Relaxed surfaces of YbRe3O12 (P63/m)

Miller indices refer to the conventional cell with roughly a = 10.2 Å, c = 6.2 Å. A slab's termination, or an adsorbate's site, needn't be the most stable one. Unless it was free, the lattice is the bulk crystal's, which may come from another functional.

A (10-10) slab (48 O, 12 Re and 4 Yb atoms, net moment 4 μB), relaxed in r2SCAN:
64
Lattice="6.0407 0 0 0 9.995 0 0 0 34.3985" pbc="T T F"
O 4.531 1.703 7.819
Re 4.531 1.356 9.476
O 4.531 6.936 9.47
O 3.084 0.437 9.884
O 5.977 0.437 9.884
O 4.531 2.817 10.359
O 1.51 5.18 10.919
O 1.51 2.366 11.097
Re 4.531 7.338 11.111
Yb 1.51 0.002 11.458
O 3.09 8.26 11.48
O 5.971 8.26 11.48
Re 1.51 3.856 11.982
O 4.531 5.886 12.05
O 3.127 0.941 12.782
O 5.934 0.941 12.782
O 0.109 3.939 13.007
O 2.911 3.939 13.007
O 1.51 9.001 13.684
Re 4.531 1.024 13.804
O 0.102 6.584 14.109
O 2.918 6.584 14.109
Yb 4.531 4.947 14.318
Re 1.51 7.504 14.547
O 4.531 2.511 14.684
O 4.531 9.695 14.869
O 1.51 1.894 15.761
O 0.103 4.325 15.838
O 2.918 4.325 15.838
O 1.51 7.777 16.224
O 4.531 6.485 16.274
Re 1.51 3.469 16.399
Re 4.531 6.442 17.999
O 1.51 3.426 18.125
O 4.531 2.134 18.174
O 3.123 5.586 18.56
O 5.938 5.586 18.56
O 4.531 8.017 18.638
O 1.51 0.216 19.529
O 1.51 7.4 19.714
Re 4.531 2.407 19.852
Yb 1.51 4.964 20.08
O 3.123 3.327 20.289
O 5.938 3.327 20.289
Re 1.51 8.887 20.594
O 4.531 0.909 20.714
O 3.13 5.972 21.391
O 5.931 5.972 21.391
O 0.106 8.97 21.617
O 2.914 8.97 21.617
O 1.51 4.025 22.349
Re 4.531 6.055 22.416
O 0.069 1.651 22.919
O 2.951 1.651 22.919
Yb 4.531 9.909 22.94
Re 1.51 2.573 23.287
O 4.531 7.545 23.302
O 4.531 4.731 23.48
O 1.51 7.094 24.04
O 0.064 9.474 24.514
O 2.957 9.474 24.514
O 1.51 2.975 24.929
Re 1.51 8.555 24.922
O 1.51 8.208 26.579

A (11-20) slab (96 O, 24 Re and 8 Yb atoms, net moment 8 μB), relaxed in r2SCAN:
128
Lattice="6.0407 0 0 0 17.3112 0 0 0 38.363" pbc="T T F"
O 4.531 14.083 7.667
O 1.51 1.25 8.483
Re 4.531 14.635 9.267
O 4.531 16.341 9.274
O 1.51 6.225 9.408
Re 1.51 0.791 10.108
O 3.083 14.059 10.092
O 5.978 14.059 10.092
O 1.51 16.37 10.211
O 0.063 4.1 10.573
O 2.957 4.1 10.573
Re 1.51 5.1 10.673
O 0.078 1.42 10.885
O 2.943 1.42 10.885
O 4.531 10.841 11.514
Yb 4.531 2.941 11.737
Yb 1.51 14.507 11.671
O 1.51 5.931 12.164
O 3.128 15.971 12.331
O 5.933 15.971 12.331
O 4.531 5.178 12.613
O 3.092 13.003 12.571
O 5.969 13.003 12.571
Re 4.531 12.022 12.722
O 4.531 0.986 13.149
Re 4.531 16.568 13.163
O 0.105 3.105 13.333
O 2.916 3.105 13.333
O 1.51 10.096 13.626
O 4.531 7.701 13.875
Re 4.531 6.021 14.126
O 1.51 14.756 14.077
Re 1.51 2.65 14.252
O 4.531 11.247 14.272
O 1.51 0.966 14.487
O 4.531 15.982 14.757
O 3.128 5.576 15.052
O 5.933 5.576 15.052
O 1.51 7.743 15.173
Re 1.51 9.471 15.205
Re 1.51 13.91 15.587
O 0.103 12.895 15.686
O 2.917 12.895 15.686
O 1.51 3.474 15.766
O 0.103 10.041 16.056
O 2.917 10.041 16.056
O 4.531 2.41 16.414
Yb 1.51 5.814 16.692
Yb 4.531 11.563 16.668
O 1.51 15.005 16.886
O 3.123 7.318 17.324
O 5.938 7.318 17.324
O 4.531 13.895 17.617
Re 4.531 3.462 17.75
O 3.123 4.482 17.684
O 5.938 4.482 17.684
Re 4.531 7.884 18.178
O 4.531 9.61 18.214
O 0.1 11.782 18.314
O 2.921 11.782 18.314
O 1.51 1.463 18.607
O 4.531 16.394 18.913
O 1.51 6.15 19.135
Re 4.531 14.708 19.139
O 4.531 2.567 19.228
Re 1.51 11.319 19.224
O 1.51 9.634 19.45
O 4.531 7.254 19.756
O 3.12 14.246 20.049
O 5.941 14.246 20.049
O 1.51 16.418 20.149
Re 1.51 0.832 20.185
Re 1.51 5.254 20.613
O 0.103 4.234 20.679
O 2.918 4.234 20.679
O 1.51 12.133 20.746
O 0.103 1.399 21.039
O 2.917 1.399 21.039
O 4.531 11.022 21.477
Yb 4.531 2.902 21.671
Yb 1.51 14.465 21.695
O 1.51 6.306 21.949
O 3.124 15.986 22.308
O 5.937 15.986 22.308
O 4.531 5.242 22.597
O 3.123 13.132 22.677
O 5.938 13.132 22.677
Re 4.531 12.117 22.776
O 4.531 0.973 23.19
Re 4.531 16.556 23.158
O 0.108 3.141 23.311
O 2.913 3.141 23.311
O 1.51 10.046 23.606
O 4.531 7.75 23.876
Re 4.531 6.066 24.111
O 1.51 14.781 24.091
Re 1.51 2.696 24.237
O 4.531 11.272 24.286
O 1.51 1.016 24.488
O 4.531 15.932 24.737
O 3.125 5.611 25.03
O 5.936 5.611 25.03
O 1.51 7.73 25.214
Re 1.51 9.46 25.2
Re 1.51 14.006 25.641
O 1.51 3.539 25.75
O 0.072 13.024 25.792
O 2.948 13.024 25.792
O 0.108 10.057 26.032
O 2.912 10.057 26.032
O 4.531 2.785 26.199
Yb 1.51 5.776 26.626
Yb 4.531 11.521 26.692
O 1.51 15.187 26.849
O 3.098 7.297 27.478
O 5.963 7.297 27.478
Re 4.531 3.616 27.69
O 3.083 4.616 27.79
O 5.978 4.616 27.79
O 4.531 9.658 28.152
Re 4.531 7.926 28.255
O 0.063 11.968 28.271
O 2.958 11.968 28.271
O 4.531 2.491 28.955
O 1.51 9.686 29.089
Re 1.51 11.392 29.096
O 4.531 7.467 29.88
O 1.51 11.945 30.696

A (10-11) slab (144 O, 36 Re and 12 Yb atoms, net moment 12 μB), relaxed in r2SCAN with the first 96 atoms held:
192
Lattice="11.6786 0 0 3.0885 18.0728 0 0 0 31.4848" pbc="T T F"
Re 6.85 1.587 12.479
O 10.622 6.069 12.518
Re 2.555 10.624 12.479
O 6.327 15.105 12.518
O 3.506 2.373 12.572
O 5.136 5.517 12.576
O 7.944 5.568 12.647
O 10.889 11.41 12.572
O 3.649 14.604 12.647
O 12.519 14.553 12.576
O 7.987 0.375 12.833
O 3.692 9.412 12.833
Re 10.587 7.728 12.994
Re 6.292 16.765 12.994
O 11.477 1.004 13.259
O 9.89 3.577 13.274
O 7.182 10.041 13.259
O 5.595 12.613 13.274
Re 6.485 5.889 13.539
Re 13.869 14.926 13.539
O 1.702 4.206 13.7
O 9.085 13.242 13.7
O 9.128 8.05 13.886
O 4.833 17.086 13.886
O 6.183 2.208 13.961
O 6.45 7.549 14.015
O 11.936 8.101 13.957
O 13.566 11.244 13.961
O 13.834 16.585 14.015
O 7.641 17.137 13.957
Re 2.838 2.994 14.054
Re 10.222 12.03 14.054
O 2.05 1.681 14.88
O 9.433 10.718 14.88
Re 9.942 3.535 15.014
O 4.108 3.624 15.044
O 6.489 4.876 14.954
Re 5.647 12.572 15.014
O 11.491 12.661 15.044
O 13.872 13.912 14.954
Yb 0.369 0.157 15.329
Yb 7.752 9.193 15.329
O 11.241 2.525 15.531
O 6.946 11.561 15.531
O 8.432 2.884 15.586
O 10.14 5.114 15.613
O 4.137 11.92 15.586
O 5.845 14.151 15.613
O 9.811 0.212 15.899
O 3.807 7.018 15.872
O 5.516 9.249 15.899
O 11.191 16.055 15.872
O 7.001 0.572 15.954
O 2.706 9.608 15.954
Yb 6.195 2.939 16.156
Yb 13.579 11.976 16.156
O 9.84 8.508 16.441
O 5.545 17.545 16.441
O 7.459 7.256 16.531
Re 4.006 8.597 16.471
O 3.164 16.293 16.531
Re 11.389 17.633 16.471
O 4.514 1.415 16.605
O 11.898 10.451 16.605
Re 3.726 0.102 17.431
Re 11.109 9.139 17.431
O 0.381 0.888 17.524
O 2.011 4.032 17.528
O 7.497 4.584 17.47
O 7.765 9.925 17.524
O 9.395 13.068 17.528
O 3.202 13.62 17.47
O 4.82 4.083 17.599
O 12.203 13.119 17.599
O 12.246 7.927 17.785
O 7.951 16.963 17.785
Re 7.462 6.243 17.946
Re 3.167 15.28 17.946
O 6.766 2.092 18.226
O 4.057 8.556 18.211
O 2.471 11.128 18.226
O 11.441 17.592 18.211
Re 3.361 4.404 18.491
Re 10.744 13.44 18.491
O 10.256 2.721 18.652
O 5.961 11.757 18.652
O 6.003 6.565 18.838
O 13.387 15.601 18.838
O 3.058 0.723 18.913
O 8.812 6.616 18.909
O 10.442 9.759 18.913
O 4.517 15.652 18.909
Re 11.392 1.509 19.006
O 3.326 6.064 18.967
Re 7.097 10.545 19.006
O 10.709 15.1 18.967
O 6.352 4.099 7.203
O 13.736 13.135 7.203
O 10.255 6.88 7.26
O 5.96 15.916 7.26
O 8.024 8.092 8.291
O 3.729 17.129 8.291
O 1.443 5.676 8.491
O 8.827 14.712 8.491
Re 9.622 7.639 8.633
Re 5.327 16.675 8.633
Re 6.248 4.191 8.89
Re 13.632 13.228 8.89
O 3.181 0.079 8.963
O 10.564 9.116 8.963
O 5.42 5.613 9.296
O 12.803 14.649 9.296
O 5.302 2.813 9.478
O 12.685 11.849 9.478
O 7.89 4.271 9.55
O 3.595 13.308 9.55
O 2.639 3.626 10.032
Re 1.483 4.964 10.028
O 9.605 6.481 9.965
O 10.023 12.662 10.032
Re 8.866 14 10.028
O 5.31 15.517 9.965
Yb 3.609 1.663 10.434
O 11.542 4.396 10.427
Yb 10.993 10.699 10.434
O 7.247 13.432 10.427
O 1.237 1.422 10.854
O 8.62 10.459 10.854
O 10.165 2.154 10.965
O 6.644 8.489 11.009
O 5.87 11.19 10.965
O 14.028 17.526 11.009
Yb 9.436 4.485 11.193
O 1.936 6.154 11.15
Yb 5.141 13.521 11.193
O 9.319 15.191 11.15
O 5.599 0.98 11.427
O 12.982 10.016 11.427
Re 11.358 1.014 11.516
Re 7.063 10.05 11.516
O 10.604 8.756 11.605
O 6.309 17.792 11.605
O 7.655 2.918 11.735
O 3.36 11.955 11.735
O 10.587 0.178 19.75
O 6.292 9.214 19.75
O 3.343 3.377 19.88
O 10.727 12.413 19.88
Re 6.885 2.082 19.969
Re 2.59 11.118 19.969
O 0.965 2.116 20.058
O 8.349 11.153 20.058
O 12.012 5.978 20.335
Yb 4.511 7.647 20.292
O 7.717 15.015 20.335
Yb 11.895 16.684 20.292
O 8.078 0.942 20.52
O 7.303 3.643 20.476
O 3.783 9.979 20.52
O 3.008 12.68 20.476
O 5.328 1.674 20.631
O 12.711 10.71 20.631
Yb 2.955 1.433 21.051
O 2.406 7.737 21.058
Yb 10.338 10.47 21.051
O 9.789 16.773 21.058
O 4.343 5.651 21.52
Re 12.465 7.169 21.457
O 11.308 8.507 21.453
O 11.726 14.688 21.52
Re 8.17 16.205 21.457
O 7.013 17.543 21.453
O 6.057 7.861 21.935
O 13.441 16.897 21.935
O 1.262 0.284 22.007
O 8.646 9.32 22.007
O 8.528 6.519 22.188
O 4.233 15.556 22.188
O 3.383 3.017 22.522
O 10.767 12.053 22.522
Re 7.699 7.941 22.595
Re 3.404 16.978 22.595
Re 4.326 4.494 22.852
Re 11.71 13.53 22.852
O 12.504 6.457 22.994
O 8.209 15.493 22.994
O 5.924 4.04 23.194
O 13.307 13.077 23.194
O 3.693 5.252 24.225
O 11.076 14.289 24.225
O 7.595 8.033 24.282
O 3.3 17.07 24.282

A (0001) slab (96 O, 24 Re and 8 Yb atoms, net moment 8 μB), relaxed in r2SCAN:
128
Lattice="9.995 0 0 -0.0421 17.3111 0 0 0 27.1205" pbc="T T F"
O 6.566 1.635 7.747
O 1.548 10.291 7.747
O 3.182 2.183 7.762
O 5.263 4.826 7.817
O 8.158 10.839 7.762
O 0.245 13.482 7.817
O 1.373 4.262 8.521
O 7.985 5.35 8.514
O 0.624 7.701 8.515
O 6.35 12.918 8.521
O 2.967 14.005 8.514
O 5.6 16.357 8.515
Re 6.442 0.546 9.041
Re 1.423 9.202 9.041
Re 2.287 2.829 9.05
Re 6.296 5.311 9.074
Re 7.264 11.485 9.05
Re 1.277 13.966 9.074
Yb -0.012 5.763 9.32
Yb 4.965 14.418 9.32
O 8.01 0.18 9.568
O 1.195 1.643 9.573
O 5.838 6.869 9.557
O 2.992 8.835 9.568
O 6.172 10.299 9.573
O 0.819 15.525 9.557
O 5.57 1.305 10.362
O 3.368 3.214 10.379
O 6.106 4.22 10.434
O 0.552 9.96 10.362
O 8.344 11.87 10.379
O 1.087 12.876 10.434
O 9.436 4.143 10.762
O 1.617 6.11 10.798
O 8.836 7.037 10.758
O 4.417 12.799 10.762
O 6.594 14.765 10.798
O 3.818 15.693 10.758
Yb 5.013 2.868 11.92
Yb -0.005 11.523 11.92
O 3.442 0.89 11.989
O 7.496 2.508 12.015
O 4.034 5.303 12.019
O 8.418 9.546 11.989
O 2.478 11.163 12.015
O 9.01 13.959 12.019
Re 9.032 3.27 12.224
Re 8.295 7.839 12.216
Re 4.013 11.925 12.224
Re 3.276 16.495 12.216
Re 2.591 6.212 12.252
Re 7.568 14.868 12.252
O 0.26 2.13 12.502
O 6.695 7.357 12.503
O 2.93 7.85 12.539
O 5.236 10.785 12.502
O 1.677 16.013 12.503
O 7.906 16.506 12.539
O 3.321 3.089 13.549
O 8.987 4.415 13.534
O 9.318 7.306 13.52
O 8.297 11.744 13.549
O 3.969 13.07 13.534
O 4.299 15.962 13.52
O 5.654 1.349 13.6
O 5.984 4.241 13.587
O 1.656 5.567 13.572
O 0.635 10.005 13.6
O 0.965 12.896 13.587
O 6.632 14.223 13.572
O 2.046 0.805 14.581
O 8.276 1.298 14.618
O 4.717 6.526 14.618
O 7.023 9.461 14.581
O 3.258 9.954 14.618
O 9.693 15.182 14.618
Re 6.677 0.816 14.905
Re 2.385 2.444 14.869
Re 5.939 5.386 14.896
Re 1.658 9.472 14.905
Re 7.362 11.099 14.869
Re 0.921 14.041 14.896
O 0.943 3.352 15.102
O 7.475 6.148 15.106
O 1.535 7.765 15.131
O 5.919 12.008 15.102
O 2.457 14.803 15.106
O 6.511 16.421 15.131
Yb 9.958 5.788 15.201
Yb 4.939 14.444 15.201
O 3.359 2.546 16.323
O 8.336 11.201 16.323
O 6.135 1.618 16.363
O 5.535 4.513 16.359
O 1.117 10.274 16.363
O 0.517 13.168 16.359
O 8.866 4.435 16.686
O 1.609 5.442 16.742
O 3.847 13.091 16.686
O 6.585 14.097 16.742
O 9.401 7.351 16.759
O 4.383 16.006 16.759
O 3.781 7.012 17.548
O 8.758 15.668 17.548
O 9.134 1.786 17.563
O 6.961 8.476 17.552
O 4.115 10.442 17.563
O 1.943 17.131 17.552
Yb 4.988 2.893 17.801
Yb 9.964 11.548 17.801
Re 8.676 3.345 18.047
Re 3.657 12 18.047
Re 2.689 5.826 18.07
Re 8.53 8.109 18.08
Re 7.665 14.482 18.07
Re 3.511 16.765 18.08
O 4.353 0.954 18.605
O 6.986 3.306 18.607
O 3.603 4.394 18.599
O 9.329 9.61 18.605
O 1.968 11.961 18.607
O 8.58 13.049 18.599
O 9.708 3.829 19.303
O 4.689 12.485 19.303
O 1.795 6.472 19.359
O 8.405 7.02 19.374
O 6.771 15.128 19.359
O 3.387 15.676 19.374

A (21-30) slab (96 O, 24 Re and 8 Yb atoms, net moment 8 μB), relaxed in r2SCAN:
128
Lattice="6.0407 0 0 0 26.4119 0 0 0 32.3472" pbc="T T F"
O 4.531 1.535 7.91
O 4.531 6.58 7.88
O 1.51 23.411 7.936
O 1.51 25.929 9.097
Re 4.531 5.711 9.333
O 3.083 4.709 9.421
O 5.978 4.709 9.421
Re 1.51 24.252 9.406
Re 4.531 1.379 9.592
O 4.531 26.106 10.006
O 3.098 2.14 10.24
O 5.963 2.14 10.24
O 0.063 23.836 10.322
O 2.958 23.836 10.322
O 4.531 6.805 10.643
Yb 1.51 3.793 10.787
O 4.531 10.975 11.133
O 4.531 16.066 11.145
O 1.51 6.155 11.212
Yb 4.531 24.549 11.789
O 1.51 8.874 11.956
O 0.107 26.125 12.18
O 2.913 26.125 12.18
O 3.126 4.264 12.323
O 5.935 4.264 12.323
O 1.51 20.939 12.295
O 1.51 2.151 12.544
Re 1.51 7.277 12.531
Re 4.531 15.183 12.589
O 3.084 14.18 12.667
O 5.977 14.18 12.667
Re 4.531 10.84 12.817
Re 1.51 0.455 12.884
O 0.069 23.255 12.953
O 2.951 23.255 12.953
O 4.531 9.163 13.249
Re 4.531 4.004 13.315
Re 1.51 22.316 13.275
O 0.109 7.019 13.528
O 2.911 7.019 13.528
O 3.091 11.6 13.456
O 5.97 11.6 13.456
O 4.531 2.402 13.884
O 4.531 16.265 13.911
Yb 1.51 13.249 14.025
O 4.531 25.262 14.131
O 1.51 15.612 14.462
O 1.51 0.18 14.56
O 4.531 5.118 14.633
O 4.531 20.528 14.553
O 1.51 21.829 14.934
Yb 4.531 7.564 15.072
O 1.51 18.324 15.233
O 0.104 9.18 15.413
O 2.916 9.18 15.413
O 1.51 4.186 15.491
O 3.133 13.72 15.557
O 5.928 13.72 15.557
O 1.51 11.614 15.771
Re 1.51 16.72 15.791
Re 4.531 24.69 15.761
O 3.123 23.707 16.031
O 5.938 23.707 16.031
Re 1.51 9.917 16.118
Re 4.531 20.26 16.23
O 0.102 6.471 16.317
O 2.918 6.471 16.317
Re 1.51 5.487 16.586
Re 4.531 13.458 16.556
O 4.531 18.564 16.576
O 0.113 16.458 16.79
O 2.907 16.458 16.79
O 3.125 20.997 16.934
O 5.936 20.997 16.934
O 4.531 25.991 16.856
O 4.531 11.854 17.114
Yb 1.51 22.614 17.275
O 4.531 8.349 17.414
O 1.51 25.06 17.715
O 4.531 3.586 17.787
O 1.51 9.649 17.794
O 4.531 14.566 17.885
O 1.51 4.915 18.216
Yb 4.531 16.929 18.322
O 1.51 13.913 18.436
O 1.51 1.363 18.463
O 3.129 23.158 18.82
O 5.932 23.158 18.82
O 0.071 18.578 18.891
O 2.95 18.578 18.891
Re 1.51 26.174 19.032
Re 4.531 7.862 19.072
O 1.51 21.014 19.098
O 3.09 6.923 19.395
O 5.972 6.923 19.395
Re 4.531 3.311 19.463
Re 1.51 19.338 19.53
O 0.064 15.997 19.68
O 2.957 15.997 19.68
O 4.531 1.615 19.803
Re 1.51 14.995 19.758
Re 4.531 22.901 19.816
O 0.105 25.914 20.024
O 2.915 25.914 20.024
O 4.531 9.239 20.053
O 3.128 4.053 20.167
O 5.933 4.053 20.167
O 4.531 21.304 20.392
Yb 1.51 5.629 20.558
O 4.531 24.023 21.135
O 1.51 14.112 21.202
O 1.51 19.202 21.215
Yb 4.531 26.384 21.561
O 1.51 23.372 21.704
O 3.083 6.341 22.026
O 5.978 6.341 22.026
O 0.078 1.625 22.107
O 2.942 1.625 22.107
O 1.51 4.072 22.341
Re 1.51 2.387 22.755
Re 4.531 5.926 22.941
O 0.063 25.468 22.926
O 2.957 25.468 22.926
Re 1.51 24.467 23.014
O 4.531 4.248 23.251
O 1.51 2.231 24.437
O 4.531 6.766 24.411
O 1.51 23.598 24.468
